Relaxed structures: Pnma GeSe(100) on P63/mmc MoTe2(0001)

5 cells of GeSe(100) on 8 of MoTe2(0001), with [011] along [1-100]; the film is strained by +3.6% and −2.8% in the plane and −0.2% along its normal. The learned potential PET-MAD placed the film on the substrate, for up to three pairs of terminations. DFT then relaxed up to 6 Å on each side of the interface, with the rest of the substrate held and the rest of the film rigid, and the same atoms of each slab alone.

The strained slab of Pnma GeSe(100) alone (50 Ge and 50 Se atoms), relaxed in r2SCAN+rVV10:
100
Lattice="0 6.1415 0 -14.1833 0 0 0 0 38.4" pbc="T T F"
Ge -7.176 1.066 6.883
Ge -12.85 2.294 6.883
Ge -4.34 3.522 6.883
Ge -10.013 4.751 6.883
Ge -1.503 5.979 6.883
Se -4.654 0.985 7.119
Se -10.327 2.213 7.119
Se -1.817 3.441 7.119
Se -7.49 4.67 7.119
Se -13.164 5.898 7.119
Se -1.812 0.35 9.348
Se -7.486 1.578 9.348
Se -13.159 2.807 9.348
Se -4.649 4.035 9.348
Se -10.322 5.263 9.348
Ge -4.327 0.441 9.586
Ge -10.001 1.669 9.586
Ge -1.491 2.897 9.586
Ge -7.164 4.126 9.586
Ge -12.837 5.354 9.586
Ge -6.457 0.056 12.368
Ge -12.13 1.284 12.368
Ge -3.62 2.512 12.368
Ge -9.294 3.741 12.368
Ge -0.784 4.969 12.368
Se -8.965 0.142 12.652
Se -0.455 1.37 12.652
Se -6.129 2.598 12.652
Se -11.802 3.827 12.652
Se -3.292 5.055 12.652
Se -11.802 0.756 14.86
Se -3.292 1.985 14.86
Se -8.965 3.213 14.86
Se -0.455 4.441 14.86
Se -6.128 5.67 14.86
Ge -9.294 0.67 15.143
Ge -0.784 1.898 15.143
Ge -6.457 3.126 15.143
Ge -12.131 4.355 15.143
Ge -3.621 5.583 15.143
Ge -7.219 1.013 17.813
Ge -12.892 2.241 17.813
Ge -4.382 3.469 17.813
Ge -10.056 4.698 17.813
Ge -1.546 5.926 17.813
Se -4.712 0.924 18.091
Se -10.385 2.152 18.091
Se -1.875 3.381 18.091
Se -7.548 4.609 18.091
Se -13.221 5.837 18.091
Se -1.872 0.311 20.303
Se -7.545 1.539 20.303
Se -13.218 2.767 20.303
Se -4.708 3.995 20.303
Se -10.382 5.224 20.303
Ge -4.379 0.4 20.582
Ge -10.052 1.629 20.582
Ge -1.542 2.857 20.582
Ge -7.216 4.085 20.582
Ge -12.889 5.314 20.582
Ge -6.457 0.056 23.255
Ge -12.13 1.284 23.255
Ge -3.62 2.512 23.255
Ge -9.294 3.741 23.255
Ge -0.784 4.969 23.255
Se -8.965 0.142 23.539
Se -0.455 1.37 23.539
Se -6.129 2.598 23.539
Se -11.802 3.827 23.539
Se -3.292 5.055 23.539
Se -11.802 0.756 25.747
Se -3.292 1.985 25.747
Se -8.965 3.213 25.747
Se -0.455 4.441 25.747
Se -6.128 5.67 25.747
Ge -9.294 0.67 26.03
Ge -0.784 1.898 26.03
Ge -6.457 3.126 26.03
Ge -12.131 4.355 26.03
Ge -3.621 5.583 26.03
Ge -7.15 1.051 28.814
Ge -12.823 2.279 28.814
Ge -4.314 3.508 28.814
Ge -9.987 4.736 28.814
Ge -1.477 5.964 28.814
Se -4.636 0.959 29.051
Se -10.31 2.188 29.051
Se -1.8 3.416 29.051
Se -7.473 4.644 29.051
Se -13.146 5.872 29.051
Se -1.802 0.363 31.282
Se -7.475 1.591 31.282
Se -13.149 2.819 31.282
Se -4.639 4.048 31.282
Se -10.312 5.276 31.282
Ge -4.328 0.447 31.517
Ge -10.001 1.675 31.517
Ge -1.491 2.904 31.517
Ge -7.165 4.132 31.517
Ge -12.838 5.36 31.517
